Relaxed point defects in Ca3Ga2O6 (I4/mmm)

Each is one defect in a periodic cell, named by the atoms that it adds and removes. Nearby atoms may have rearranged, and its site needn't be the most stable one. Unless it was free, the lattice is the bulk crystal's, which may come from another functional.

One interstitial Cu atom (Ca27CuGa18O54, charge +2, atomic moments summing to 0.9 μB), loosely relaxed in r2SCAN:
100
Lattice="11.2979 0 0 0 11.2979 0 5.6489 5.6489 9.4787" pbc="T T T"
Ca 0.052 3.743 0.034
Ca 7.49 3.753 0.023
Ca 7.572 7.536 0.009
Ca 11.268 7.517 0.069
O 5.677 11.321 1.26
O 3.765 5.602 1.365
O 3.755 9.481 1.415
O 1.802 11.297 1.443
O 3.757 1.838 1.459
O 7.572 1.893 1.487
O 7.501 9.398 1.514
O 9.445 11.227 1.484
O 11.264 1.918 1.594
O 1.894 3.737 1.582
O 5.643 3.728 1.601
O 11.32 5.644 1.623
O 1.935 7.539 1.564
O 5.586 7.541 1.559
O 9.385 7.529 1.58
O 7.523 5.647 1.689
Ga 5.607 9.494 1.808
Ga 1.902 1.846 1.92
Ga 5.637 1.821 1.86
Ga 1.95 5.622 1.907
Ga 5.588 5.63 1.903
O 11.295 9.347 1.91
Ga 1.918 9.456 1.922
Ga 9.401 1.83 2.032
Ga 9.381 9.393 2.018
O 9.396 3.786 2.082
Ga 9.427 5.693 2.105
Ca 11.657 7.462 3.347
Ca 7.172 7.622 3.26
Ca 7.369 3.695 3.408
Ca 11.403 3.779 3.434
Ca 3.788 7.607 3.444
Ca 3.794 3.731 3.46
Ca 3.755 11.266 3.512
Ca 7.506 11.277 3.503
Ca 11.322 11.346 3.451
O 5.596 9.489 3.69
O 5.617 13.076 3.727
O 5.529 5.655 3.76
O 13.262 5.665 3.79
O 13.426 9.424 3.774
O 9.366 12.776 3.847
O 13.264 13.105 3.778
O 9.058 9.398 3.911
O 9.696 5.899 3.988
Cu 9.371 7.642 4.768
O 7.564 7.398 5.523
O 11.142 8.016 5.515
O 11.255 3.46 5.644
O 7.483 3.679 5.694
O 3.879 3.781 5.703
O 3.869 7.649 5.675
O 7.36 11.337 5.732
O 11.422 11.301 5.735
O 3.827 11.182 5.768
Ca 5.612 5.685 5.993
Ca 5.632 9.484 5.972
Ca 13.182 9.493 5.99
Ca 5.628 13.112 5.988
Ca 13.156 13.146 6.023
Ca 9.399 13.205 6.021
Ca 9.324 5.296 6.142
Ca 13.342 5.609 6.077
Ca 9.487 9.852 6.149
Ga 7.577 7.538 7.428
Ga 11.251 7.588 7.379
O 11.314 5.649 7.483
Ga 15.089 7.604 7.522
Ga 11.333 15.02 7.489
Ga 7.479 11.337 7.586
Ga 11.355 11.343 7.617
Ga 15.083 11.256 7.635
Ga 7.441 15.018 7.577
Ga 15.107 15.046 7.561
O 13.125 7.582 7.712
O 7.519 5.621 7.812
O 15.076 5.721 7.848
O 9.409 11.453 7.796
O 9.424 7.462 7.854
O 5.727 7.588 7.856
O 7.643 9.428 7.855
O 15.074 13.162 7.908
O 9.417 15.016 7.872
O 13.217 15.113 7.892
O 11.216 9.458 7.996
O 13.215 11.251 8.015
O 7.44 13.189 8.016
O 11.388 13.191 8.048
O 5.642 11.234 8.07
O 15.065 9.373 8.202
O 5.61 15.092 8.16
Ca 9.374 5.657 9.401
Ca 13.24 5.666 9.421
Ca 16.923 5.722 9.448
Ca 9.404 9.359 9.468
Ca 9.41 13.204 9.452

Cu in place of one Ga atom (Ca27CuGa17O54, charge -2), loosely relaxed in r2SCAN:
99
Lattice="11.2979 0 0 0 11.2979 0 5.6489 5.6489 9.4787" pbc="T T T"
Ca 3.716 3.761 0.02
Ca 11.28 11.241 0.041
Ca 3.735 11.308 0.02
Ca 11.288 3.761 0.098
O 9.38 7.521 1.228
O 1.944 7.541 1.257
O 5.618 7.567 1.311
O 7.54 9.399 1.308
O 7.555 1.898 1.351
O 7.512 5.665 1.426
O 3.78 5.607 1.541
O 5.677 11.293 1.505
O 3.77 1.891 1.553
O 11.283 9.344 1.627
O 9.422 11.27 1.628
O 1.835 3.783 1.702
O 9.43 3.808 1.72
O 11.302 5.721 1.71
O 3.768 9.467 1.675
O 1.833 11.285 1.665
Ga 5.682 9.401 1.831
Ga 5.692 1.875 1.931
O 11.271 1.892 1.885
Ga 1.916 5.735 1.932
Ga 5.657 5.701 1.876
Ga 9.366 5.739 1.9
Ga 9.357 9.339 1.859
Ga 1.897 9.351 1.945
Ga 9.356 1.867 2.027
O 5.688 3.771 1.962
Ga 1.893 1.87 2.077
Ca 3.746 3.799 3.422
Ca 11.269 3.884 3.396
Ca 11.253 11.135 3.377
Ca 3.867 11.319 3.439
Ca 7.573 3.814 3.475
Ca 3.834 7.557 3.5
Ca 7.477 7.554 3.521
Ca 11.258 7.558 3.519
Ca 7.483 11.243 3.484
O 9.281 5.892 3.746
O 5.689 5.98 3.711
O 9.309 9.243 3.719
O 5.806 9.357 3.689
O 13.278 5.841 3.789
O 13.121 9.195 3.797
O 5.733 12.923 3.787
O 9.101 13.155 3.863
O 13.413 13.201 3.916
O 4.099 3.944 5.6
O 11.171 4.153 5.595
O 11.209 11.118 5.592
O 7.431 4.117 5.655
O 4.082 7.569 5.71
O 11.143 7.622 5.736
O 3.915 11.032 5.653
O 7.543 10.985 5.695
O 7.418 7.54 5.766
Ca 5.67 5.715 5.937
Ca 5.69 9.362 5.937
Ca 9.318 5.74 5.992
Ca 13.159 5.668 6.034
Ca 9.413 9.394 6.021
Ca 13.031 9.465 6.045
Ca 5.619 13.227 5.997
Ca 9.512 12.826 6.08
Ca 13.05 12.965 6.137
Ga 11.227 15.145 7.429
Ga 15.109 15.085 7.429
Ga 15.129 7.536 7.549
Ga 7.478 11.225 7.545
Ga 15.12 11.216 7.503
O 7.525 13.186 7.515
Ga 7.516 15.105 7.483
Ga 7.457 7.515 7.637
Ga 11.264 7.494 7.603
O 13.236 7.509 7.595
O 15.068 13.169 7.613
O 13.208 15.077 7.627
O 11.261 13.297 7.676
Cu 11.264 11.118 7.77
O 13.26 11.244 7.81
O 9.333 7.484 7.886
O 15.079 5.634 7.975
O 9.296 11.251 7.984
O 5.654 15.015 8.045
O 9.353 15.124 7.994
O 7.465 5.647 8.061
O 11.321 5.658 8.051
O 7.447 9.365 8.079
O 15.119 9.377 8.091
O 5.653 11.318 8.078
O 5.626 7.499 8.223
O 11.308 9.147 8.409
Ca 9.471 13.138 9.329
Ca 13.106 13.139 9.29
Ca 13.206 5.65 9.418
Ca 5.653 13.187 9.433
Ca 13.223 9.459 9.473

Cu in place of one Ga atom (Ca27CuGa17O54), loosely relaxed in r2SCAN:
99
Lattice="11.2979 0 0 0 11.2979 0 5.6489 5.6489 9.4787" pbc="T T T"
Ca 7.523 3.765 0.042
Ca 11.295 3.764 0.049
Ca 3.781 3.775 0.127
Ca 3.783 7.541 0.051
O 7.552 5.643 1.439
O 11.28 5.649 1.446
O 9.414 7.549 1.428
O 7.533 9.423 1.438
O 1.879 11.29 1.388
O 5.649 11.291 1.371
O 9.418 11.295 1.393
O 7.529 1.877 1.487
O 11.299 1.882 1.527
O 1.898 7.534 1.507
O 5.645 7.538 1.541
O 11.292 9.41 1.452
O 3.77 1.874 1.607
O 1.879 3.77 1.736
O 5.654 3.76 1.743
O 3.768 9.429 1.683
O 9.418 3.76 1.752
Ga 9.408 9.429 1.833
Ga 9.408 1.842 1.928
O 3.774 5.646 1.864
Ga 9.411 5.695 1.912
Ga 1.849 9.432 1.898
Ga 5.685 9.44 1.907
Ga 1.865 1.837 1.955
Ga 5.674 1.828 1.957
Ga 1.842 5.684 2.011
Ga 5.705 5.68 2.03
Ca 3.755 3.646 3.413
Ca 11.272 3.831 3.44
Ca 3.734 7.632 3.43
Ca 11.252 11.27 3.444
Ca 7.569 3.803 3.454
Ca 7.57 7.6 3.497
Ca 11.261 7.596 3.472
Ca 3.75 11.289 3.472
Ca 7.569 11.28 3.492
O 9.392 9.455 3.692
O 9.428 5.786 3.776
O 12.88 5.781 3.845
O 13.078 9.403 3.75
O 5.785 9.474 3.76
O 5.626 12.986 3.816
O 9.38 12.956 3.762
O 13.243 13.015 3.806
O 6.002 5.741 3.853
O 11.207 3.518 5.647
O 3.803 4.003 5.605
O 7.631 3.542 5.668
O 3.84 7.543 5.671
O 7.678 7.759 5.727
O 11.14 7.776 5.7
O 3.722 10.999 5.674
O 11.247 11.246 5.654
O 7.632 11.241 5.753
Ca 5.594 5.694 6.042
Ca 13.264 5.688 6.034
Ca 9.394 5.799 6.007
Ca 5.669 9.42 5.976
Ca 9.498 9.544 5.966
Ca 12.994 9.555 5.993
Ca 12.944 13.008 6.044
Ca 9.492 13.054 5.992
Ca 5.783 13.157 6.045
Ga 15.05 15.049 7.435
Ga 11.266 7.582 7.532
Ga 15.06 7.59 7.527
Ga 15.065 11.242 7.497
Ga 7.589 15.037 7.5
Ga 11.262 15.062 7.475
Ga 7.571 7.611 7.564
Ga 7.552 11.274 7.608
O 7.554 5.652 7.724
O 11.287 5.663 7.666
O 15.029 13.151 7.743
O 13.148 7.564 7.845
O 5.643 11.296 7.839
O 5.656 15.043 7.841
O 15.057 5.676 7.881
O 5.683 7.564 7.887
Cu 11.279 11.281 7.879
O 13.143 11.283 7.872
O 11.292 13.132 7.943
O 13.152 15.056 7.851
O 7.563 13.149 7.977
O 9.425 7.544 8.083
O 11.279 9.446 8.1
O 15.055 9.409 8.132
O 9.45 11.284 8.107
O 9.442 15.052 8.073
O 7.559 9.455 8.156
Ca 5.647 5.648 9.403
Ca 13.182 5.654 9.406
Ca 5.646 13.18 9.433
Ca 13.174 13.179 9.441
Ca 9.413 5.651 9.472

Cu in place of one Ga atom (Ca27CuGa17O54, charge -1, atomic moments summing to 1 μB), loosely relaxed in r2SCAN:
99
Lattice="11.2979 0 0 0 11.2979 0 5.6489 5.6489 9.4787" pbc="T T T"
Ca 3.763 3.767 0.035
Ca 3.751 11.295 0.021
Ca 11.285 11.27 0.034
Ca 11.29 3.761 0.084
O 1.9 7.525 1.322
O 9.399 7.513 1.304
O 5.638 7.559 1.337
O 7.517 1.882 1.363
O 7.51 5.655 1.426
O 7.549 9.401 1.371
O 3.786 1.877 1.527
O 5.661 11.267 1.513
O 3.781 5.64 1.554
O 11.281 9.374 1.579
O 1.854 11.285 1.628
O 9.418 11.287 1.602
O 1.869 3.774 1.675
O 9.402 3.783 1.67
O 11.294 5.666 1.655
O 3.76 9.424 1.653
O 11.279 1.898 1.833
O 5.665 3.769 1.809
Ga 5.676 1.856 1.937
Ga 1.904 5.706 1.94
Ga 5.661 5.706 1.901
Ga 9.367 5.705 1.902
Ga 1.882 9.36 1.941
Ga 5.678 9.39 1.862
Ga 9.378 9.358 1.873
Ga 1.903 1.869 2.036
Ga 9.348 1.868 2.003
Ca 3.752 3.769 3.427
Ca 11.263 3.857 3.392
Ca 11.265 11.158 3.386
Ca 3.835 11.317 3.449
Ca 7.554 3.802 3.466
Ca 3.811 7.543 3.5
Ca 11.272 7.546 3.484
Ca 7.505 7.556 3.53
Ca 7.491 11.251 3.488
O 5.704 5.924 3.737
O 9.354 9.272 3.732
O 5.787 9.351 3.718
O 9.299 5.806 3.755
O 13.231 5.8 3.798
O 13.089 9.23 3.791
O 5.701 12.973 3.795
O 9.097 13.166 3.837
O 13.431 13.189 3.875
O 4.034 3.934 5.622
O 11.178 3.942 5.614
O 11.232 11.22 5.592
O 7.406 3.995 5.674
O 11.153 7.541 5.702
O 3.997 7.568 5.719
O 3.798 11.003 5.658
O 7.569 11.043 5.701
O 7.463 7.546 5.771
Ca 5.662 5.711 5.97
Ca 9.355 5.695 5.997
Ca 13.165 5.675 6.043
Ca 5.677 9.373 5.961
Ca 9.465 9.443 6.016
Ca 13.064 9.487 6.036
Ca 9.496 12.943 6.049
Ca 5.662 13.277 6.019
Ca 13.062 13.006 6.089
Ga 7.511 11.235 7.546
Ga 15.097 11.225 7.501
Ga 7.525 15.101 7.516
Ga 11.25 15.097 7.463
Ga 15.099 15.086 7.456
Ga 7.498 7.536 7.632
Ga 11.263 7.52 7.558
Ga 15.102 7.548 7.565
O 13.198 7.529 7.712
O 7.538 13.178 7.654
O 15.068 13.159 7.659
O 13.193 15.052 7.71
Cu 11.276 11.247 7.771
O 13.208 11.277 7.835
O 11.276 13.214 7.756
O 15.061 5.644 7.972
O 7.497 5.655 8.021
O 11.318 5.652 7.986
O 9.382 7.507 7.955
O 5.653 11.298 8.001
O 9.364 11.273 7.975
O 5.651 15.028 8.032
O 9.387 15.094 7.983
O 5.637 7.521 8.145
O 11.291 9.339 8.105
O 7.5 9.392 8.093
O 15.08 9.394 8.098
Ca 13.152 13.163 9.345
Ca 13.191 5.639 9.43
Ca 5.648 13.17 9.429
Ca 9.429 13.167 9.395
Ca 13.175 9.433 9.463

One interstitial Na atom (Ca27Ga18NaO54, charge +1), relaxed in r2SCAN:
100
Lattice="11.2979 0 0 0 11.2979 0 5.6489 5.6489 9.4787" pbc="T T T"
Ca 11.32 7.531 0.043
Ca 7.497 7.532 0.069
O 3.747 1.882 1.211
O 3.76 5.597 1.344
O 3.761 9.459 1.345
O 5.66 3.742 1.404
O 1.853 3.757 1.411
O 1.857 11.304 1.419
O 5.66 11.32 1.42
O 11.303 1.879 1.549
O 9.41 3.769 1.455
O 9.403 11.292 1.467
O 7.522 5.698 1.643
O 11.288 5.713 1.601
O 1.964 7.53 1.622
O 5.551 7.528 1.644
O 11.289 9.349 1.601
O 7.518 1.885 1.721
O 7.518 9.361 1.654
Ga 1.909 1.882 1.815
Ga 5.586 1.885 1.85
Ga 9.421 1.885 1.93
Ga 1.923 5.585 1.869
Ga 5.584 5.577 1.882
Ga 1.921 9.477 1.872
Ga 5.585 9.483 1.887
Ga 9.416 5.615 2.089
Ga 9.416 9.445 2.093
O 9.402 7.531 2.292
Ca 7.159 7.523 3.295
Ca 11.664 7.527 3.3
Ca 7.509 3.751 3.444
Ca 3.744 7.546 3.426
Ca 7.518 11.324 3.44
Ca 3.738 3.737 3.509
Ca 11.293 3.699 3.457
Ca 3.745 11.333 3.505
Ca 11.289 11.367 3.457
O 5.516 5.512 3.741
O 13.306 5.563 3.726
O 5.484 9.527 3.744
O 13.328 9.485 3.729
O 5.414 13.193 3.702
O 13.284 13.186 3.679
O 9.537 13.172 3.787
O 9.415 5.277 3.92
O 9.417 9.79 3.922
Na 9.407 7.536 4.719
O 7.151 7.534 5.51
O 11.666 7.529 5.526
O 7.459 3.582 5.695
O 11.427 3.661 5.714
O 3.761 7.504 5.655
O 11.442 11.394 5.713
O 3.718 11.465 5.749
O 7.447 11.467 5.693
O 3.72 3.612 5.753
Ca 5.6 13.179 5.938
Ca 13.196 13.183 5.928
Ca 13.218 5.634 5.98
Ca 5.567 5.674 5.998
Ca 5.588 9.403 6
Ca 13.199 9.438 5.982
Ca 9.376 13.19 6.011
Ca 9.426 5.278 6.14
Ca 9.427 9.782 6.142
O 9.408 7.533 7.146
Ga 7.497 7.531 7.338
Ga 11.327 7.533 7.357
Ga 15.045 7.53 7.516
Ga 11.365 11.345 7.57
Ga 15.045 11.344 7.607
Ga 7.459 11.351 7.55
Ga 7.463 15.012 7.55
Ga 11.364 15.017 7.572
Ga 15.043 15.023 7.612
O 7.586 5.643 7.806
O 15.053 5.64 7.828
O 11.233 5.656 7.827
O 7.584 9.422 7.804
O 11.233 9.412 7.827
O 15.054 9.423 7.794
O 9.414 11.391 7.794
O 9.416 14.975 7.806
O 5.647 7.531 7.948
O 13.168 7.533 8.011
O 5.622 11.283 7.994
O 5.625 15.081 7.983
O 13.19 11.275 8.072
O 7.483 13.181 8.095
O 11.349 13.179 8.08
O 13.184 15.088 8.073
O 15.051 13.185 8.226
Ca 9.407 5.618 9.385
Ca 16.92 5.665 9.449
Ca 9.404 9.441 9.381
Ca 16.921 9.397 9.445
Ca 13.191 5.671 9.474
Ca 13.192 9.394 9.471
Ca 9.412 13.179 9.456

Na in place of one Ca atom (Ca26Ga18NaO54, charge -1), relaxed in r2SCAN:
99
Lattice="11.2979 0 0 0 11.2979 0 5.6489 5.6489 9.4787" pbc="T T T"
Ca 7.541 3.748 0.019
Ca 0.009 7.534 0.011
Ca 7.546 7.553 0.048
Ca 7.545 11.297 0.1
Ca 11.305 11.297 0.117
O 3.76 5.643 1.311
O 3.786 9.412 1.346
O 3.785 1.891 1.351
O 1.904 3.755 1.395
O 5.656 3.789 1.419
O 9.412 3.783 1.413
O 11.332 5.645 1.531
O 1.909 7.534 1.522
O 5.653 7.505 1.487
O 9.416 7.513 1.493
O 11.308 1.921 1.583
O 11.316 9.377 1.618
O 1.938 11.303 1.633
O 7.524 1.884 1.663
O 7.52 9.42 1.655
O 9.387 11.3 1.738
Ga 1.922 5.632 1.847
O 7.529 5.642 1.833
O 5.636 11.303 1.757
Ga 1.906 1.906 1.918
Ga 5.605 1.929 1.935
Ga 5.599 5.64 1.902
Ga 9.451 1.913 2.024
Ga 9.441 5.636 1.955
Ga 1.912 9.409 1.958
Ga 5.601 9.381 1.951
Ga 9.452 9.399 2.046
Ca 11.304 7.461 3.446
Ca 7.493 7.56 3.446
Ca 7.498 11.3 3.388
Na 11.395 11.331 3.44
Ca 7.488 3.734 3.459
Ca 3.754 3.799 3.513
Ca 11.335 3.802 3.469
Ca 3.757 7.492 3.504
Ca 3.706 11.311 3.46
O 5.387 5.621 3.745
O 13.259 5.597 3.71
O 9.648 5.619 3.804
O 5.556 9.246 3.806
O 13.467 9.319 3.783
O 13.399 13.341 3.753
O 5.536 13.387 3.784
O 9.325 9.15 3.874
O 9.365 13.483 3.85
O 7.324 11.36 5.611
O 11.519 3.779 5.703
O 7.392 3.923 5.69
O 3.723 7.34 5.747
O 7.412 7.281 5.668
O 11.531 7.494 5.684
O 11.547 11.321 5.679
O 3.772 11.383 5.695
O 3.74 3.86 5.772
Ca 5.589 5.634 5.976
Ca 9.327 5.642 6.01
Ca 13.226 5.631 5.957
Ca 5.608 9.439 6.038
Ca 13.184 9.407 5.981
Ca 5.603 13.201 6.014
Ca 13.204 13.203 5.969
Ca 9.499 9.395 6.07
Ca 9.48 13.213 6.053
Ga 7.494 7.483 7.507
Ga 11.361 7.495 7.534
Ga 7.503 11.315 7.457
Ga 11.376 11.313 7.514
Ga 7.494 15.097 7.537
Ga 15.053 7.49 7.594
Ga 15.05 11.316 7.557
Ga 11.356 15.088 7.551
Ga 15.059 15.094 7.629
O 9.433 7.513 7.713
O 7.555 9.399 7.749
O 9.426 11.299 7.687
O 9.425 15.085 7.706
O 15.047 9.408 7.764
O 11.312 9.408 7.852
O 7.547 13.195 7.881
O 11.297 13.195 7.92
O 15.072 13.196 7.903
O 5.64 7.547 7.986
O 5.645 11.283 7.985
O 5.647 15.066 8.018
O 11.313 5.645 8.056
O 15.081 5.647 8.131
O 7.538 5.65 8.09
O 13.197 7.519 8.091
O 13.207 11.304 8.143
O 13.195 15.075 8.086
Ca 9.419 9.406 9.379
Ca 9.414 13.189 9.413
Ca 9.416 5.65 9.466
Ca 5.651 9.412 9.46

Na in place of one Ca atom (Ca26Ga18NaO54, charge +1), loosely relaxed in r2SCAN:
99
Lattice="11.2979 0 0 0 11.2979 0 5.6489 5.6489 9.4787" pbc="T T T"
Ca 3.789 7.556 0.034
Ca 7.582 11.297 0.022
Ca 7.546 7.527 0.112
O 11.2 1.939 1.213
O 1.924 3.766 1.241
O 5.562 3.72 1.436
O 9.471 3.716 1.37
O 11.352 5.633 1.434
O 11.401 9.418 1.368
O 3.544 9.616 1.433
O 0.892 12.12 1.385
O 3.764 1.599 1.53
O 3.76 5.663 1.483
O 5.749 11.238 1.546
O 9.366 11.282 1.635
O 7.511 1.919 1.706
O 7.523 5.61 1.699
O 9.47 7.492 1.691
O 5.572 7.568 1.657
Ga 5.622 1.863 1.942
Ga 9.388 1.867 1.902
Ga 5.609 5.591 1.95
Ga 9.485 5.556 1.907
O 7.582 9.322 1.888
Ga 2.085 2.117 1.964
Ga 1.902 5.554 1.972
Ga 1.82 9.297 2.037
Ga 5.65 9.423 2.011
Ga 9.538 9.418 1.993
O 1.91 7.462 2.133
Ca 7.592 7.418 3.404
Ca 7.572 11.331 3.403
Ca 7.575 3.713 3.487
Ca 11.195 7.411 3.487
Ca 3.867 7.455 3.502
Ca 3.807 11.283 3.524
Ca 11.266 11.352 3.536
Ca 11.316 3.737 3.583
Ca 3.827 3.799 3.616
O 13.14 9.976 3.735
O 9.562 13.273 3.745
O 13.147 13.353 3.75
O 13.194 5.215 3.787
O 9.543 5.464 3.766
O 5.542 5.588 3.828
O 5.355 9.433 3.839
O 9.789 9.438 3.833
O 5.556 13.221 3.786
O 7.874 7.483 5.588
O 14.609 7.568 5.62
O 7.56 11.422 5.645
O 7.564 3.642 5.695
O 11.367 7.345 5.689
O 3.692 11.438 5.735
O 11.387 11.584 5.733
O 3.687 3.614 5.762
O 11.397 3.674 5.781
Ca 9.471 5.629 6.032
Ca 13.164 5.618 5.998
Ca 9.442 9.345 6.035
Ca 13.193 9.488 5.971
Ca 5.626 13.194 6.029
Ca 9.49 13.216 6.015
Ca 13.192 13.207 5.984
Ca 5.679 5.523 6.144
Ca 5.636 9.545 6.062
Ga 7.56 7.506 7.429
Ga 15.002 7.532 7.439
O 5.637 7.582 7.436
Ga 11.36 7.508 7.54
Ga 7.575 11.35 7.505
Ga 15.025 11.342 7.583
Ga 11.338 11.362 7.563
Ga 7.549 15.023 7.564
Ga 11.357 15.028 7.631
Ga 15.04 15.029 7.607
O 11.322 9.433 7.702
O 15.044 5.651 7.779
O 7.558 9.418 7.756
O 15.059 9.43 7.816
O 5.663 11.317 7.816
O 5.649 14.989 7.765
O 7.546 5.64 7.856
O 9.46 7.542 7.949
O 9.445 11.326 7.902
O 9.439 15.039 7.858
O 11.336 5.62 7.956
O 13.181 7.534 8.139
O 13.177 11.3 8.085
O 11.317 13.192 8.149
O 15.058 13.166 8.129
O 7.551 13.172 8.165
O 13.209 15.047 8.164
Na 5.514 5.518 9.247
Ca 9.459 5.631 9.335
Ca 5.677 9.452 9.292
Ca 9.449 9.454 9.34
Ca 13.176 9.41 9.468
Ca 16.932 13.169 9.467

Na in place of one Ca atom (Ca26Ga18NaO54, atomic moments summing to 0.9 μB), loosely relaxed in r2SCAN:
99
Lattice="11.2979 0 0 0 11.2979 0 5.6489 5.6489 9.4787" pbc="T T T"
Ca 0.004 7.546 0.006
Ca 3.765 7.527 0.026
Ca 7.556 11.299 0.028
Ca 7.536 7.531 0.08
O 11.299 1.899 1.424
O 1.885 3.757 1.413
O 9.411 3.764 1.422
O 11.303 5.642 1.448
O 3.765 1.889 1.515
O 5.647 3.773 1.48
O 3.757 5.643 1.533
O 3.751 9.408 1.499
O 11.307 9.395 1.468
O 1.916 11.314 1.532
O 5.66 11.294 1.539
O 5.643 7.53 1.65
O 9.37 11.31 1.583
O 7.531 1.903 1.675
O 7.534 5.647 1.663
O 1.882 7.523 1.71
O 9.425 7.526 1.7
O 7.541 9.399 1.732
Ga 1.862 1.888 1.864
Ga 5.631 1.892 1.938
Ga 9.458 1.897 1.901
Ga 1.867 5.609 1.927
Ga 9.454 5.609 1.95
Ga 1.863 9.45 1.917
Ga 5.626 5.626 1.992
Ga 5.621 9.431 1.989
Ga 9.469 9.448 1.973
Ca 7.53 7.49 3.421
Ca 7.572 11.361 3.428
Ca 3.71 3.73 3.492
Ca 7.585 3.748 3.469
Ca 11.324 3.74 3.51
Ca 3.751 7.553 3.458
Ca 11.31 7.586 3.46
Ca 3.725 11.33 3.467
Ca 11.326 11.322 3.456
O 13.151 13.232 3.727
O 9.494 5.473 3.797
O 13.147 5.454 3.769
O 5.479 9.432 3.836
O 9.634 9.511 3.82
O 13.135 9.532 3.778
O 5.558 13.197 3.785
O 9.509 13.246 3.763
O 5.598 5.617 3.851
O 7.818 7.582 5.614
O 7.541 3.601 5.679
O 3.671 3.666 5.721
O 11.386 3.691 5.741
O 11.343 7.429 5.699
O 3.436 7.522 5.653
O 3.681 11.394 5.704
O 7.545 11.368 5.667
O 11.371 11.48 5.699
Ca 13.165 5.632 5.992
Ca 9.464 5.676 6.027
Ca 9.427 9.405 6.031
Ca 13.186 9.422 6.008
Ca 5.635 13.208 6.009
Ca 9.454 13.207 5.998
Ca 13.171 13.2 5.967
Ca 5.616 5.563 6.123
Ca 5.642 9.526 6.056
Ga 7.555 7.531 7.452
Ga 15.021 7.523 7.488
Ga 7.55 11.329 7.527
Ga 11.322 11.345 7.543
Ga 7.535 15.043 7.531
Ga 11.324 7.517 7.56
O 5.643 7.602 7.567
Ga 15.028 11.337 7.559
Ga 11.323 15.045 7.595
Ga 15.04 15.048 7.583
O 7.551 5.654 7.777
O 15.048 5.654 7.846
O 11.311 9.434 7.796
O 15.037 9.423 7.848
O 5.643 11.294 7.844
O 5.645 15.02 7.798
O 11.304 5.627 7.946
O 7.551 9.424 7.861
O 9.433 11.31 7.905
O 9.414 15.05 7.902
O 9.441 7.537 7.97
O 13.173 11.313 8.046
O 13.166 7.537 8.095
O 7.535 13.17 8.07
O 11.302 13.191 8.081
O 15.062 13.178 8.084
O 13.189 15.055 8.089
Na 5.65 5.634 9.426
Ca 9.391 5.646 9.449
Ca 5.646 9.391 9.386
Ca 9.427 9.424 9.432
Ca 13.173 9.428 9.476

N in place of one O atom (Ca27Ga18NO53, charge -1), loosely relaxed in r2SCAN:
99
Lattice="11.2979 0 0 0 11.2979 0 5.6489 5.6489 9.4787" pbc="T T T"
Ca 3.768 3.771 0.041
Ca 7.532 3.772 0.046
Ca 11.297 3.733 0.09
Ca 3.765 11.288 0.065
Ca 7.534 11.288 0.07
Ca 11.298 11.332 0.109
O 1.875 7.528 1.242
O 9.425 7.528 1.246
O 5.65 7.53 1.266
O 3.786 1.878 1.464
O 7.517 1.878 1.477
O 3.782 5.695 1.493
O 7.517 5.696 1.517
O 3.782 9.366 1.501
O 7.519 9.364 1.522
O 11.3 5.651 1.561
O 11.3 9.413 1.553
N 11.3 1.881 1.743
O 1.952 3.83 1.709
O 5.649 3.802 1.665
O 9.349 3.829 1.713
O 1.955 11.233 1.783
O 9.347 11.232 1.781
O 5.649 11.262 1.752
Ga 1.91 5.721 1.89
Ga 5.646 5.721 1.894
Ga 9.393 5.72 1.895
Ga 1.91 9.333 1.908
Ga 5.647 9.337 1.917
Ga 9.394 9.333 1.912
Ga 1.856 1.893 2.04
Ga 5.649 1.894 1.962
Ga 9.447 1.891 2.047
Ca 3.778 3.783 3.443
Ca 7.52 3.779 3.442
Ca 11.303 3.901 3.368
Ca 11.301 11.159 3.36
Ca 3.776 11.331 3.443
Ca 7.522 11.329 3.441
Ca 3.775 7.526 3.519
Ca 7.517 7.525 3.516
Ca 11.3 7.517 3.5
O 5.638 5.856 3.747
O 13.182 5.853 3.749
O 9.423 5.858 3.754
O 5.64 9.147 3.761
O 13.158 9.147 3.759
O 9.446 9.152 3.765
O 5.644 13.218 3.836
O 9.057 13.214 3.884
O 13.542 13.219 3.877
O 11.31 3.913 5.639
O 11.32 11.202 5.618
O 3.813 4.119 5.678
O 7.479 4.12 5.674
O 11.308 7.474 5.741
O 3.792 10.948 5.659
O 7.497 10.945 5.656
O 3.757 7.514 5.772
O 7.536 7.514 5.768
Ca 5.646 5.731 5.986
Ca 9.392 5.716 5.988
Ca 13.206 5.721 5.985
Ca 5.646 9.342 5.995
Ca 9.376 9.34 6.002
Ca 13.216 9.338 5.996
Ca 5.647 13.233 6.069
Ca 9.455 13.193 6.057
Ca 13.141 13.181 6.05
Ga 7.517 11.23 7.489
Ga 11.303 11.246 7.479
Ga 15.074 11.23 7.492
Ga 11.301 15.13 7.502
Ga 7.519 15.153 7.509
Ga 15.071 15.151 7.512
Ga 7.53 7.527 7.637
Ga 11.302 7.517 7.597
Ga 15.064 7.527 7.642
O 7.54 13.185 7.568
O 15.053 13.185 7.566
O 11.299 13.191 7.714
O 5.649 7.532 7.91
O 9.425 7.528 7.886
O 13.174 7.529 7.907
O 5.647 11.326 7.923
O 9.41 11.303 7.851
O 13.187 11.303 7.881
O 5.647 15.038 7.93
O 9.403 15.068 7.854
O 13.191 15.068 7.871
O 11.298 9.411 8.012
O 11.298 5.644 8.108
O 7.53 9.398 8.117
O 15.068 9.398 8.118
O 7.524 5.669 8.17
O 15.072 5.668 8.169
Ca 5.648 13.183 9.403
Ca 9.431 13.183 9.378
Ca 13.168 13.183 9.385
